Relaxed crystal structures

Nb2SiO7 (P4/mbm), relaxed in r2SCAN+rVV10:
{"group": "P4/mbm", "cell": {"a": 8.469, "c": 3.403}, "sites": [["Nb", "4g", 0.2138, 0.7138, 0], ["Si", "2a", 0, 0, 0], ["O", "2b", 0, 0, 0.5], ["O", "4h", 0.1438, 0.6438, 0.5], ["O", "8i", 0.0685, 0.2037, 0]]}

Nb2SiO7 (C2), relaxed in r2SCAN+rVV10:
{"group": "C2", "cell": {"a": 9.21, "b": 3.873, "c": 6.895, "beta": 102.3}, "sites": [["Nb", "4c", 0.1937, 0.02, 0.1671], ["Si", "2b", 0, 0.2643, 0.5], ["O", "2a", 0, -0.0191, 0], ["O", "4c", 0.2167, 0.5022, 0.1061], ["O", "4c", 0.3953, -0.0167, 0.3256], ["O", "4c", 0.1132, 0.0398, 0.3957]]}

Nb2SiO7 (P21), relaxed in r2SCAN+rVV10:
{"group": "P2_1", "cell": {"a": 8.997, "b": 4.936, "c": 5.627, "beta": 96.34}, "sites": [["Nb", "2a", 0.1488, 0.24, 0.0844], ["Nb", "2a", 0.1456, 0.7462, 0.5893], ["Si", "2a", 0.5018, 0.1711, 0.3568], ["O", "2a", 0.174, 0.4234, 0.8197], ["O", "2a", 0.1849, 0.5615, 0.3274], ["O", "2a", 0.0703, 0.0738, 0.4209], ["O", "2a", 0.0658, 0.9162, 0.9179], ["O", "2a", 0.3542, 0.1558, 0.1644], ["O", "2a", 0.3478, 0.8163, 0.721], ["O", "2a", 0.4583, 0.359, 0.5752]]}

Nb2SiO7 (P21), relaxed in r2SCAN+rVV10:
{"group": "P2_1", "cell": {"a": 9.833, "b": 4.879, "c": 5.549, "beta": 95.91}, "sites": [["Nb", "2a", 0.1408, 0.2393, 0.094], ["Nb", "2a", 0.1374, 0.745, 0.5982], ["Si", "2a", 0.4071, 1.0493, 0.4732], ["O", "2a", 0.1879, 0.4526, 0.8464], ["O", "2a", 0.1795, 0.5452, 0.3422], ["O", "2a", 0.0537, 0.0607, 0.4089], ["O", "2a", 0.054, 0.9312, 0.9124], ["O", "2a", 0.312, 0.092, 0.2167], ["O", "2a", 0.3087, 0.9315, 0.667], ["O", "2a", 0.4728, 0.3358, 0.5692]]}

Nb2SiO7 (P2), relaxed in r2SCAN+rVV10:
{"group": "P2", "cell": {"a": 38.529, "b": 4.906, "c": 5.442, "beta": 87.38}, "sites": [["Nb", "2e", 0.0447, 0.2275, 0.0721], ["Nb", "2e", 0.0448, 0.7479, 0.573], ["Nb", "2e", 0.1156, 0.7281, 0.1813], ["Nb", "2e", 0.1161, 0.2486, 0.6814], ["Nb", "2e", 0.2048, 0.727, 0.3279], ["Nb", "2e", 0.2057, 0.245, 0.8281], ["Nb", "2e", 0.2766, 0.229, 0.4402], ["Nb", "2e", 0.2763, 0.7442, 0.946], ["Si", "2e", 0.3441, 0.0653, 0.759], ["Si", "2e", 0.3908, 0.5618, 0.7538], ["Si", "2e", 0.4331, 0.5695, 0.2487], ["Si", "2e", 0.4788, 0.0685, 0.2546], ["O", "1a", 0, 0.0878, 0], ["O", "1b", 0, 0.886, 0.5], ["O", "1c", 0.5, 0.9893, 0], ["O", "1d", 0.5, 1.0153, 0.5], ["O", "2e", 0.035, 0.4277, 0.3441], ["O", "2e", 0.0349, 0.5466, 0.8445], ["O", "2e", 0.066, 0.0619, 0.7248], ["O", "2e", 0.066, 0.9121, 0.2247], ["O", "2e", 0.0946, 0.5622, 0.5295], ["O", "2e", 0.0946, 0.4125, 0.0287], ["O", "2e", 0.1257, 0.9282, 0.9097], ["O", "2e", 0.1256, 0.0468, 0.4096], ["O", "2e", 0.1604, 0.587, 0.2551], ["O", "2e", 0.1609, 0.3857, 0.7523], ["O", "2e", 0.1949, 0.9281, 0.5985], ["O", "2e", 0.1952, 0.0467, 0.1002], ["O", "2e", 0.2264, 0.5626, 0.9824], ["O", "2e", 0.2272, 0.4157, 0.48], ["O", "2e", 0.2543, 0.0604, 0.7812], ["O", "2e", 0.255, 0.9207, 0.2835], ["O", "2e", 0.2882, 0.4461, 0.1754], ["O", "2e", 0.2865, 0.5424, 0.6746], ["O", "2e", 0.3204, 0.0792, 0.5179], ["O", "2e", 0.3188, 0.9417, 0.9788], ["O", "2e", 0.3576, 0.3681, 0.8138], ["O", "2e", 0.3777, 0.8721, 0.7223], ["O", "2e", 0.415, 0.5333, -0.0123], ["O", "2e", 0.4096, 0.4788, 0.4909], ["O", "2e", 0.468, 0.3859, 0.2423], ["O", "2e", 0.4439, 0.8857, 0.2759]]}

Nb2SiO7 (C2), relaxed in r2SCAN+rVV10:
{"group": "C2", "cell": {"a": 71.584, "b": 4.88, "c": 5.568, "beta": 92.05}, "sites": [["Nb", "4c", 0.0241, 0.2306, 0.0966], ["Nb", "4c", 0.024, 0.7463, 0.5963], ["Nb", "4c", 0.062, 0.7305, 0.2419], ["Nb", "4c", 0.0619, 0.2461, 0.7416], ["Nb", "4c", 0.1102, 0.7287, 0.435], ["Nb", "4c", 0.11, 0.2439, 0.9319], ["Nb", "4c", 0.1485, 0.232, 0.5798], ["Nb", "4c", 0.1472, 0.745, 0.0788], ["Si", "4c", 0.1934, 0.1908, 0.8097], ["Si", "4c", 0.1921, 0.7165, 0.1189], ["Si", "4c", 0.2203, 0.5124, 0.4755], ["Si", "4c", 0.2485, 0.2108, 0.1613], ["O", "2a", 0, 0.0899, 0], ["O", "2b", 0, 0.8876, 0.5], ["O", "4c", 0.0187, 0.4323, 0.3557], ["O", "4c", 0.0187, 0.5449, 0.8555], ["O", "4c", 0.0354, 0.0599, 0.7615], ["O", "4c", 0.0354, 0.9174, 0.2615], ["O", "4c", 0.0506, 0.5599, 0.5766], ["O", "4c", 0.0506, 0.4173, 0.0769], ["O", "4c", 0.0673, 0.9322, 0.9826], ["O", "4c", 0.0673, 0.045, 0.4826], ["O", "4c", 0.086, 0.5907, 0.3384], ["O", "4c", 0.086, 0.3871, 0.8378], ["O", "4c", 0.1047, 0.9302, 0.6946], ["O", "4c", 0.1049, 0.0447, 0.1932], ["O", "4c", 0.1211, 0.5607, 0.0973], ["O", "4c", 0.1214, 0.4148, 0.5966], ["O", "4c", 0.1369, 0.065, 0.9141], ["O", "4c", 0.1369, 0.9136, 0.4169], ["O", "4c", 0.1527, 0.423, 0.3131], ["O", "4c", 0.1527, 0.5534, 0.8132], ["O", "4c", 0.1735, 0.1317, 0.6662], ["O", "4c", 0.1719, 0.8536, 0.1711], ["O", "4c", 0.1899, 0.4046, 0.0259], ["O", "4c", 0.2012, 0.9021, 0.9135], ["O", "4c", 0.2053, 0.7247, 0.359], ["O", "4c", 0.2095, 0.3046, 0.6453], ["O", "4c", 0.2361, 0.6853, 0.6225], ["O", "4c", 0.2295, 0.335, 0.2652], ["O", "4c", 0.2442, 0.9124, 0.0462]]}

Nb2SiO7 (P2/c), relaxed in r2SCAN+rVV10:
{"group": "P2/c", "cell": {"a": 6.836, "b": 3.899, "c": 9.152, "beta": 102.21}, "sites": [["Nb", "4g", 0.1678, 0.7304, 0.9445], ["Si", "2f", 0.5, -0.0013, 0.75], ["O", "2e", 0, 0.7751, 0.75], ["O", "4g", 0.1075, 0.2548, 0.9668], ["O", "4g", 0.3239, 0.7779, 0.1479], ["O", "4g", 0.399, 0.7693, 0.8645]]}

Nb2SiO7 (P42/mcm), relaxed in r2SCAN+rVV10:
{"group": "P4_2/mcm", "cell": {"a": 7.934, "c": 12.419}, "sites": [["Nb", "8o", 0.1421, 0.1421, 0.1525], ["Si", "4e", 0, 0.5, 0.25], ["O", "16p", 0.1163, 0.3777, 0.1759], ["O", "8o", 0.1118, 0.1118, 0.3265], ["O", "4i", 0.1373, 0.1373, 0]]}

Nb2SiO7 (F222), relaxed in r2SCAN+rVV10:
{"group": "F222", "cell": {"a": 12.924, "b": 3.88, "c": 11.427}, "sites": [["Nb", "8j", 0.1037, 0.25, 0.25], ["Si", "4a", 0, 0, 0], ["O", "4c", 0.25, 0.25, 0.25], ["O", "8j", 0.927, 0.25, 0.25], ["O", "16k", 0.0757, 0.2261, 0.0849]]}

Nb2SiO7 (C2/c), relaxed in r2SCAN+rVV10:
{"group": "C2/c", "cell": {"a": 18.311, "b": 4.923, "c": 5.419, "beta": 100.57}, "sites": [["Nb", "8f", 0.1742, 0.2381, 0.2698], ["Si", "4e", 0, 0.3219, 0.25], ["O", "4b", 0, 0.5, 0], ["O", "8f", 0.0748, 0.1343, 0.2876], ["O", "8f", 0.1561, 0.4329, 0.983], ["O", "8f", 0.2823, 0.4197, 0.3608]]}

Nb2SiO7 (P-1), relaxed in r2SCAN+rVV10:
{"group": "P-1", "cell": {"a": 5.289, "b": 7.6, "c": 13.873, "alpha": 103.88, "beta": 93.82, "gamma": 108.61}, "sites": [["Nb", "2i", 0.0647, 0.2813, 0.1499], ["Nb", "2i", 0.2568, 0.3838, 0.8966], ["Nb", "2i", 0.3559, 0.8779, 0.0744], ["Nb", "2i", 0.422, 0.7814, 0.2867], ["Si", "2i", 0.1089, 0.3406, 0.581], ["Si", "2i", 0.1731, 0.7615, 0.6286], ["O", "2i", 0.014, 0.7578, 0.724], ["O", "2i", 0.023, 0.2272, 0.4629], ["O", "2i", 0.0396, 0.2956, 0.9967], ["O", "2i", 0.148, 0.7932, 0.1806], ["O", "2i", 0.1629, 0.5444, 0.833], ["O", "2i", 0.1584, 0.6949, 0.365], ["O", "2i", 0.237, 0.1019, 0.1194], ["O", "2i", 0.2525, 0.5691, 0.5944], ["O", "2i", 0.3042, 0.2561, 0.634], ["O", "2i", 0.3023, 0.9198, 0.9345], ["O", "2i", 0.3507, 0.1546, 0.8245], ["O", "2i", 0.3747, 0.5135, 0.1858], ["O", "2i", 0.4263, 0.6358, 0.0082], ["O", "2i", 0.4502, 0.9467, 0.6554]]}

Nb2SiO7 (P-1), relaxed in r2SCAN:
{"group": "P-1", "cell": {"a": 5.321, "b": 7.608, "c": 13.922, "alpha": 103.8, "beta": 93.93, "gamma": 108.53}, "sites": [["Nb", "2i", 0.0659, 0.2815, 0.1501], ["Nb", "2i", 0.2541, 0.3831, 0.8978], ["Nb", "2i", 0.3575, 0.878, 0.0739], ["Nb", "2i", 0.4233, 0.7816, 0.2865], ["Si", "2i", 0.1072, 0.3394, 0.5815], ["Si", "2i", 0.1687, 0.7612, 0.6288], ["O", "2i", 0.0111, 0.7574, 0.724], ["O", "2i", 0.0233, 0.2279, 0.4635], ["O", "2i", 0.0378, 0.2955, 0.9969], ["O", "2i", 0.1531, 0.7942, 0.1798], ["O", "2i", 0.1614, 0.5427, 0.8339], ["O", "2i", 0.1579, 0.7011, 0.3645], ["O", "2i", 0.233, 0.1006, 0.1178], ["O", "2i", 0.2453, 0.5681, 0.5954], ["O", "2i", 0.3082, 0.2586, 0.6337], ["O", "2i", 0.3047, 0.9188, 0.9339], ["O", "2i", 0.3499, 0.1572, 0.8248], ["O", "2i", 0.3721, 0.5121, 0.1869], ["O", "2i", 0.4265, 0.6356, 0.0085], ["O", "2i", 0.4436, 0.9465, 0.6563]]}
